Relaxed structures: P63/mmc Nb2AlC(0001) on P-3m1 Ge2As2Te5(0001)

7 cells of Nb2AlC(0001) on 4 of Ge2As2Te5(0001), with [1-540] along [11-20]; the film is strained by +0.4% and +0.4% in the plane and −0.2% along its normal. The learned potential PET-MAD placed the film on the substrate, for up to three pairs of terminations. DFT then relaxed up to 6 Å on each side of the interface, with the rest of the substrate held and the rest of the film rigid, and the same atoms of each slab alone.

The interface (14 Al, 16 As, 14 C, 16 Ge, 28 Nb and 40 Te atoms), relaxed in r2SCAN+rVV10:
128
Lattice="8.222 0 0 -4.111 7.1205 0 0 0 60.48" pbc="T T F"
Te 2.057 1.187 7.866
Te 6.168 1.187 7.866
Te 0.001 4.747 7.866
Te 4.112 4.747 7.866
As 0.001 0.002 9.431
As 4.112 0.002 9.431
As -2.055 3.562 9.431
As 2.056 3.562 9.431
Te 0.004 2.375 11.257
Te 4.115 2.375 11.257
Te -2.051 5.935 11.257
Te 2.06 5.935 11.257
Ge 2.055 1.187 12.955
Ge 6.166 1.187 12.955
Ge 0 4.747 12.955
Ge 4.111 4.747 12.955
Te 0 0 14.728
Te 4.111 0 14.728
Te -2.055 3.56 14.728
Te 2.055 3.56 14.728
Ge 0 2.373 16.502
Ge 4.111 2.373 16.502
Ge -2.055 5.934 16.502
Ge 2.055 5.934 16.502
Te 2.055 1.187 18.203
Te 6.166 1.187 18.203
Te 0 4.747 18.203
Te 4.111 4.747 18.203
As 0 0 20.069
As 4.111 0 20.069
As -2.055 3.56 20.069
As 2.055 3.56 20.069
Te 0 2.373 21.603
Te 4.111 2.373 21.603
Te -2.055 5.934 21.603
Te 2.055 5.934 21.603
Te 2.055 1.187 24.739
Te 6.166 1.187 24.739
Te 0 4.747 24.739
Te 4.111 4.747 24.739
As 0 0 26.273
As 4.111 0 26.273
As -2.055 3.56 26.273
As 2.055 3.56 26.273
Te 0 2.373 28.139
Te 4.111 2.373 28.139
Te -2.055 5.934 28.139
Te 2.055 5.934 28.139
Ge 2.055 1.187 29.84
Ge 6.166 1.187 29.84
Ge 0 4.747 29.84
Ge 4.111 4.747 29.84
Te 0 0 31.614
Te 4.111 0 31.614
Te -2.055 3.56 31.614
Te 2.055 3.56 31.614
Ge 0 2.373 33.387
Ge 4.111 2.373 33.387
Ge -2.055 5.934 33.387
Ge 2.055 5.934 33.387
Te -0.107 4.644 35.037
Te 4.174 4.725 35.044
Te 2.048 1.104 35.09
Te 6.216 1.129 35.259
As 2.024 4.308 36.645
As 0.123 0.666 36.794
As 0.758 6.414 36.881
As -1.758 4.178 38.299
Te 4.68 2.404 39.272
Te 0.613 3.45 39.307
Te -2.316 6.611 39.29
Te 2.387 6.538 39.43
Nb -1.721 4.141 41.356
Nb 5.917 1.109 41.583
Nb 0.628 2.088 41.644
Nb 3.561 3.127 41.641
Nb 1.21 5.142 41.563
Nb 4.177 6.191 41.576
Nb 2.996 0.076 41.653
C 7.665 0.74 42.816
C 2.386 1.776 42.834
C 5.318 2.824 42.785
C 0.004 3.783 42.774
C 2.963 4.832 42.798
C -2.289 5.822 42.78
C 0.647 6.859 42.799
Nb -1.164 2.456 44.033
Nb 4.73 4.503 44.021
Nb -0.553 5.485 44.014
Nb 1.198 0.404 44.062
Nb 4.152 1.441 44.062
Nb 1.775 3.477 44.053
Nb 2.37 6.521 44.051
Al 2.971 0.08 46.278
Al 5.908 1.097 46.278
Al 0.622 2.114 46.278
Al 3.559 3.131 46.278
Al -1.727 4.149 46.278
Al 1.209 5.166 46.278
Al 4.146 6.183 46.278
Nb 1.21 0.417 48.506
Nb 4.146 1.434 48.506
Nb -1.139 2.451 48.506
Nb 1.797 3.468 48.506
Nb 4.733 4.486 48.506
Nb -0.552 5.503 48.506
Nb 2.384 6.52 48.506
C 7.669 0.756 49.754
C 2.383 1.773 49.754
C 5.32 2.79 49.754
C 0.034 3.807 49.754
C 2.971 4.825 49.754
C -2.315 5.842 49.754
C 0.622 6.859 49.754
Nb 2.972 0.075 50.985
Nb 5.908 1.092 50.985
Nb 0.622 2.109 50.985
Nb 3.559 3.126 50.985
Nb -1.727 4.144 50.985
Nb 1.21 5.161 50.985
Nb 4.146 6.178 50.985
Al 1.22 0.416 53.193
Al 4.156 1.433 53.193
Al -1.129 2.45 53.193
Al 1.807 3.467 53.193
Al 4.744 4.485 53.193
Al -0.542 5.502 53.193
Al 2.395 6.519 53.193

The strained slab of P63/mmc Nb2AlC(0001) alone (14 Al, 14 C and 28 Nb atoms), relaxed in r2SCAN+rVV10:
56
Lattice="8.222 0 0 -4.111 7.1205 0 0 0 25.6" pbc="T T F"
Nb 5.587 0.509 6.986
Nb 0.301 1.526 6.986
Nb 3.237 2.544 6.986
Nb -2.048 3.561 6.986
Nb 0.888 4.578 6.986
Nb 3.825 5.595 6.986
Nb -1.461 6.612 6.986
C 7.338 0.172 8.156
C 2.053 1.19 8.156
C 4.989 2.207 8.156
C -0.296 3.224 8.156
C 2.64 4.241 8.156
C -2.645 5.258 8.156
C 0.291 6.276 8.156
Nb 3.802 0.854 9.416
Nb 6.738 1.871 9.416
Nb 1.453 2.888 9.416
Nb 4.389 3.905 9.416
Nb -0.896 4.922 9.416
Nb 2.04 5.94 9.416
Nb -3.246 6.957 9.416
Al 5.575 0.515 11.663
Al 0.29 1.533 11.663
Al 3.226 2.55 11.663
Al -2.06 3.567 11.663
Al 0.877 4.584 11.663
Al 3.813 5.601 11.663
Al -1.472 6.619 11.663
Nb 3.814 0.852 13.891
Nb 6.75 1.87 13.891
Nb 1.465 2.887 13.891
Nb 4.401 3.904 13.891
Nb -0.885 4.921 13.891
Nb 2.052 5.938 13.891
Nb -3.234 6.956 13.891
C 7.336 0.174 15.139
C 2.051 1.191 15.139
C 4.987 2.209 15.139
C -0.298 3.226 15.139
C 2.638 4.243 15.139
C -2.647 5.26 15.139
C 0.289 6.277 15.139
Nb 5.575 0.51 16.37
Nb 0.29 1.528 16.37
Nb 3.226 2.545 16.37
Nb 6.163 3.562 16.37
Nb 0.877 4.579 16.37
Nb 3.814 5.596 16.37
Nb -1.472 6.614 16.37
Al 3.824 0.851 18.578
Al 6.76 1.869 18.578
Al 1.475 2.886 18.578
Al 4.411 3.903 18.578
Al -0.874 4.92 18.578
Al 2.062 5.937 18.578
Al -3.224 6.955 18.578

The interface (14 Al, 16 As, 14 C, 16 Ge, 28 Nb and 40 Te atoms), relaxed in r2SCAN+rVV10:
128
Lattice="8.222 0 0 -4.111 7.1205 0 0 0 57.6" pbc="T T F"
Te 2.057 1.187 6.502
Te 6.168 1.187 6.502
Te 0.001 4.747 6.502
Te 4.112 4.747 6.502
As 0.001 0.002 8.067
As 4.112 0.002 8.067
As -2.055 3.562 8.067
As 2.056 3.562 8.067
Te 0.004 2.375 9.893
Te 4.115 2.375 9.893
Te -2.051 5.935 9.893
Te 2.06 5.935 9.893
Ge 2.055 1.187 11.591
Ge 6.166 1.187 11.591
Ge 0 4.747 11.591
Ge 4.111 4.747 11.591
Te 0 0 13.364
Te 4.111 0 13.364
Te -2.055 3.56 13.364
Te 2.055 3.56 13.364
Ge 0 2.373 15.138
Ge 4.111 2.373 15.138
Ge -2.055 5.934 15.138
Ge 2.055 5.934 15.138
Te 2.055 1.187 16.839
Te 6.166 1.187 16.839
Te 0 4.747 16.839
Te 4.111 4.747 16.839
As 0 0 18.705
As 4.111 0 18.705
As -2.055 3.56 18.705
As 2.055 3.56 18.705
Te 0 2.373 20.239
Te 4.111 2.373 20.239
Te -2.055 5.934 20.239
Te 2.055 5.934 20.239
Te 2.055 1.187 23.375
Te 6.166 1.187 23.375
Te 0 4.747 23.375
Te 4.111 4.747 23.375
As 0 0 24.909
As 4.111 0 24.909
As -2.055 3.56 24.909
As 2.055 3.56 24.909
Te 0 2.373 26.775
Te 4.111 2.373 26.775
Te -2.055 5.934 26.775
Te 2.055 5.934 26.775
Ge 2.055 1.187 28.476
Ge 6.166 1.187 28.476
Ge 0 4.747 28.476
Ge 4.111 4.747 28.476
Te 0 0 30.25
Te 4.111 0 30.25
Te -2.055 3.56 30.25
Te 2.055 3.56 30.25
Ge 0 2.373 32.023
Ge 4.111 2.373 32.023
Ge -2.055 5.934 32.023
Ge 2.055 5.934 32.023
Te 2.066 1.146 33.704
Te 6.187 1.218 33.741
Te 0.027 4.717 33.747
Te 4.091 4.756 33.776
As 4.133 0.124 35.251
As 1.968 3.715 35.486
As 4.078 6.912 35.592
As -1.993 3.483 35.754
Te 4.162 2.377 37.05
Te -2.125 5.865 37.166
Te 0.316 2.203 37.367
Te 1.945 5.975 37.667
Al 1.806 1.277 39.63
Al 7.135 0.308 39.705
Al 4.755 2.255 39.696
Al -0.497 3.306 39.712
Al 2.422 4.296 39.736
Al -2.911 5.35 39.699
Al 0.043 6.309 39.697
Nb 3.6 0.917 41.836
Nb 6.536 1.943 41.844
Nb 4.19 3.976 41.842
Nb -1.102 4.987 41.846
Nb -3.445 7.031 41.838
Nb 1.258 2.957 41.861
Nb 1.84 6.014 41.901
C 5.348 0.597 43.103
C 0.065 1.605 43.1
C 3.009 2.62 43.099
C 5.938 3.64 43.097
C 0.647 4.656 43.106
C 3.6 5.675 43.101
C -1.694 6.69 43.096
Nb 7.104 0.26 44.344
Nb 1.817 1.27 44.335
Nb 4.754 2.288 44.336
Nb -0.536 3.31 44.338
Nb 2.406 4.319 44.343
Nb -2.886 5.342 44.337
Nb 0.048 6.359 44.342
Al 3.587 0.927 46.568
Al 6.523 1.944 46.568
Al 1.238 2.961 46.568
Al 4.174 3.979 46.568
Al -1.112 4.996 46.568
Al 1.825 6.013 46.568
Al -3.461 7.03 46.568
Nb 7.111 0.249 48.799
Nb 1.825 1.266 48.799
Nb 4.762 2.284 48.799
Nb -0.524 3.301 48.799
Nb 2.413 4.318 48.799
Nb -2.873 5.335 48.799
Nb 0.063 6.353 48.799
C 5.349 0.586 50.04
C 0.064 1.604 50.04
C 3 2.621 50.04
C 5.937 3.638 50.04
C 0.651 4.655 50.04
C 3.587 5.673 50.04
C -1.698 6.69 50.04
Nb 3.586 0.925 51.21
Nb 6.523 1.942 51.21
Nb 1.237 2.96 51.21
Nb 4.174 3.977 51.21
Nb -1.112 4.994 51.21
Nb 1.825 6.011 51.21
Nb -3.461 7.028 51.21

The strained slab of P63/mmc Nb2AlC(0001) alone (14 Al, 14 C and 28 Nb atoms), relaxed in r2SCAN+rVV10:
56
Lattice="8.222 0 0 -4.111 7.1205 0 0 0 25.6" pbc="T T F"
Al 7.138 0.242 7.02
Al 1.852 1.26 7.02
Al 4.788 2.277 7.02
Al -0.497 3.294 7.02
Al 2.439 4.311 7.02
Al -2.846 5.329 7.02
Al 0.09 6.346 7.02
Nb 3.636 0.918 9.225
Nb 6.572 1.935 9.225
Nb 1.287 2.952 9.225
Nb 4.223 3.969 9.225
Nb -1.063 4.987 9.225
Nb 1.874 6.004 9.225
Nb -3.412 7.021 9.225
C 5.382 0.584 10.472
C 0.097 1.601 10.472
C 3.033 2.618 10.472
C 5.969 3.635 10.472
C 0.684 4.652 10.472
C 3.62 5.67 10.472
C -1.665 6.687 10.472
Nb 7.13 0.251 11.713
Nb 1.844 1.268 11.713
Nb 4.78 2.285 11.713
Nb -0.505 3.303 11.713
Nb 2.431 4.32 11.713
Nb -2.854 5.337 11.713
Nb 0.082 6.354 11.713
Al 3.614 0.924 13.937
Al 6.55 1.941 13.937
Al 1.265 2.958 13.937
Al 4.201 3.975 13.937
Al -1.084 4.992 13.937
Al 1.852 6.01 13.937
Al -3.433 7.027 13.937
Nb 7.138 0.246 16.168
Nb 1.853 1.263 16.168
Nb 4.789 2.28 16.168
Nb -0.497 3.298 16.168
Nb 2.44 4.315 16.168
Nb -2.846 5.332 16.168
Nb 0.091 6.349 16.168
C 5.377 0.583 17.409
C 0.091 1.6 17.409
C 3.027 2.618 17.409
C 5.964 3.635 17.409
C 0.678 4.652 17.409
C 3.615 5.669 17.409
C -1.671 6.686 17.409
Nb 3.614 0.922 18.579
Nb 6.55 1.939 18.579
Nb 1.265 2.956 18.579
Nb 4.201 3.973 18.579
Nb -1.085 4.991 18.579
Nb 1.852 6.008 18.579
Nb -3.434 7.025 18.579
